Relaxed structures: Fm-3m ThO2(111) on P-3m1 Nd2O2Se(0001)

1 cell of ThO2(111) on 1 of Nd2O2Se(0001), with [1-10] along [11-20]; the film is strained by +1.0% and +1.0% in the plane and −1.1% along its normal. The learned potential PET-MAD placed the film on the substrate, for up to three pairs of terminations. DFT then relaxed up to 6 Å on each side of the interface, with the rest of the substrate held and the rest of the film rigid, and the same atoms of each slab alone.

The interface (6 Nd, 18 O, 3 Se and 6 Th atoms), relaxed in r2SCAN+rVV10:
33
Lattice="3.9906 0 0 -1.9953 3.4559 0 0 0 51.84" pbc="T T F"
O -0.001 2.302 6.542
Nd 1.993 1.152 7.119
Se -0.001 0.004 9.223
Nd 0 2.304 11.329
O 1.995 1.152 11.934
O 0 2.304 13.698
Nd 1.995 1.152 14.302
Se 0 0 16.327
Nd 0 2.304 18.352
O 1.995 1.152 18.957
O 0 2.304 20.721
Nd 1.995 1.152 21.324
Se -1.995 3.456 23.345
Nd -0.001 2.304 25.366
O 1.995 1.151 26.002
O 0 2.303 27.703
Th 1.996 1.152 28.462
O -1.995 3.455 29.256
O 1.996 1.151 30.859
Th 1.996 3.454 31.655
O 0.001 2.303 32.446
O -1.995 3.455 34.062
Th 0.001 2.303 34.851
O 1.996 1.151 35.641
O 0.001 2.303 37.255
Th 1.996 1.151 38.044
O -1.994 3.455 38.834
O 1.996 1.151 40.448
Th 1.993 3.455 41.247
O 0.001 2.302 42.051
O 0 0.002 43.558
Th -0.003 2.302 44.384
O 1.991 1.153 45.092

The slab of P-3m1 Nd2O2Se(0001) alone (6 Nd, 6 O and 3 Se atoms), relaxed in r2SCAN+rVV10:
15
Lattice="3.9906 0 0 -1.9953 3.4559 0 0 0 33.6" pbc="T T F"
O -0.001 2.302 6.99
Nd 1.993 1.152 7.568
Se -0.001 0.004 9.672
Nd 0 2.304 11.778
O 1.995 1.152 12.382
O 0 2.304 14.146
Nd 1.995 1.152 14.751
Se 0 0 16.776
Nd 0 2.304 18.801
O 1.995 1.152 19.405
O 0 2.304 21.169
Nd 1.995 1.152 21.776
Se 0 0 23.801
Nd 0 2.303 25.831
O 1.995 1.152 26.409

The strained slab of Fm-3m ThO2(111) alone (12 O and 6 Th atoms), relaxed in r2SCAN+rVV10:
18
Lattice="3.9906 0 0 -1.9953 3.4559 0 0 0 30.72" pbc="T T F"
O -0.001 2.299 6.67
Th 1.995 1.147 7.404
O 1.995 3.451 8.215
O 1.994 1.147 9.753
Th 1.994 3.451 10.566
O -0.001 2.299 11.36
O 1.994 3.451 12.977
Th -0.001 2.299 13.766
O 1.994 1.147 14.556
O -0.001 2.299 16.17
Th 1.994 1.147 16.959
O 1.994 3.451 17.749
O 1.994 1.147 19.363
Th 1.991 3.451 20.162
O -0.001 2.298 20.966
O 1.993 3.454 22.473
Th -0.004 2.298 23.299
O 1.99 1.149 24.007
